Relaxed surfaces of CaO (P63/mmc)

Miller indices refer to the conventional cell with roughly a = 3.9 Å, c = 4.8 Å. A slab's termination, or an adsorbate's site, needn't be the most stable one. Unless it was free, the lattice is the bulk crystal's, which may come from another functional.

A (0001) slab (6 Ca and 6 O atoms), relaxed in r2SCAN+rVV10:
12
Lattice="3.9687 0 0 -1.9843 3.437 0 0 0 26.9167" pbc="T T F"
Ca 0 2.291 7.537
O 1.984 1.146 7.563
Ca 1.984 1.146 9.889
O 0 2.291 9.875
O 1.984 1.146 12.274
Ca 0 2.291 12.267
Ca 1.984 1.146 14.649
O 0 2.291 14.643
O 1.984 1.146 17.042
Ca 0 2.291 17.027
Ca 1.984 1.146 19.379
O 0 2.291 19.354

A (10-10) slab (10 Ca and 10 O atoms), relaxed in r2SCAN+rVV10:
20
Lattice="3.9687 0 0 0 4.7587 0 0 0 29.9136" pbc="T T F"
O 1.984 1.19 7.6
Ca 1.984 3.569 7.569
O 0 3.569 8.637
Ca 0 1.19 8.655
O 0 1.19 10.962
Ca 0 3.569 10.954
Ca 1.984 1.19 12.093
O 1.984 3.569 12.09
O 1.984 1.19 14.386
Ca 1.984 3.569 14.384
Ca 0 1.19 15.529
O 0 3.569 15.527
O 0 1.19 17.824
Ca 0 3.569 17.82
Ca 1.984 1.19 18.96
O 1.984 3.569 18.952
O 1.984 1.19 21.276
Ca 1.984 3.569 21.259
Ca 0 1.19 22.345
O 0 3.569 22.314

A (11-20) slab (14 Ca and 14 O atoms), relaxed in r2SCAN+rVV10:
28
Lattice="4.7587 0 0 0 6.874 0 0 0 26.9261" pbc="T T F"
Ca 1.19 2.316 7.541
Ca 3.569 4.558 7.541
O 3.569 2.354 7.579
O 1.19 4.52 7.579
O 1.19 1.156 9.474
Ca 3.569 1.152 9.489
Ca 1.19 5.722 9.489
O 3.569 5.718 9.474
Ca 1.19 2.293 11.475
O 3.569 2.29 11.481
O 1.19 4.584 11.481
Ca 3.569 4.581 11.475
O 1.19 1.148 13.463
Ca 3.569 1.146 13.463
Ca 1.19 5.728 13.463
O 3.569 5.726 13.463
O 3.569 2.29 15.446
O 1.19 4.584 15.446
Ca 1.19 2.293 15.451
Ca 3.569 4.581 15.451
Ca 3.569 1.152 17.437
Ca 1.19 5.722 17.437
O 1.19 1.156 17.453
O 3.569 5.718 17.453
O 3.569 2.354 19.348
O 1.19 4.52 19.348
Ca 1.19 2.316 19.385
Ca 3.569 4.558 19.385

A (21-30) slab (16 Ca and 16 O atoms), relaxed in r2SCAN+rVV10:
32
Lattice="4.7587 0 0 0 10.5002 0 0 0 24.5464" pbc="T T F"
Ca 1.19 8.121 7.603
O 3.569 8.088 7.646
Ca 3.569 5.915 7.993
O 1.19 5.961 8.026
Ca 1.19 1.496 8.828
O 3.569 1.488 8.852
Ca 3.569 9.747 9.198
O 1.19 9.762 9.18
Ca 1.19 5.202 10.144
O 3.569 5.204 10.131
O 1.19 2.926 10.555
Ca 3.569 2.943 10.562
Ca 1.19 9.024 11.385
O 3.569 9.027 11.391
O 1.19 6.777 11.805
Ca 3.569 6.779 11.803
Ca 1.19 2.221 12.743
O 3.569 2.223 12.741
O 1.19 10.473 13.156
Ca 3.569 10.476 13.161
Ca 1.19 6.057 13.984
O 3.569 6.074 13.991
O 1.19 3.796 14.415
Ca 3.569 3.798 14.403
Ca 1.19 9.753 15.349
O 3.569 9.739 15.366
O 1.19 7.512 15.694
Ca 3.569 7.504 15.718
O 3.569 3.039 16.521
Ca 1.19 3.085 16.553
O 1.19 0.912 16.9
Ca 3.569 0.879 16.944
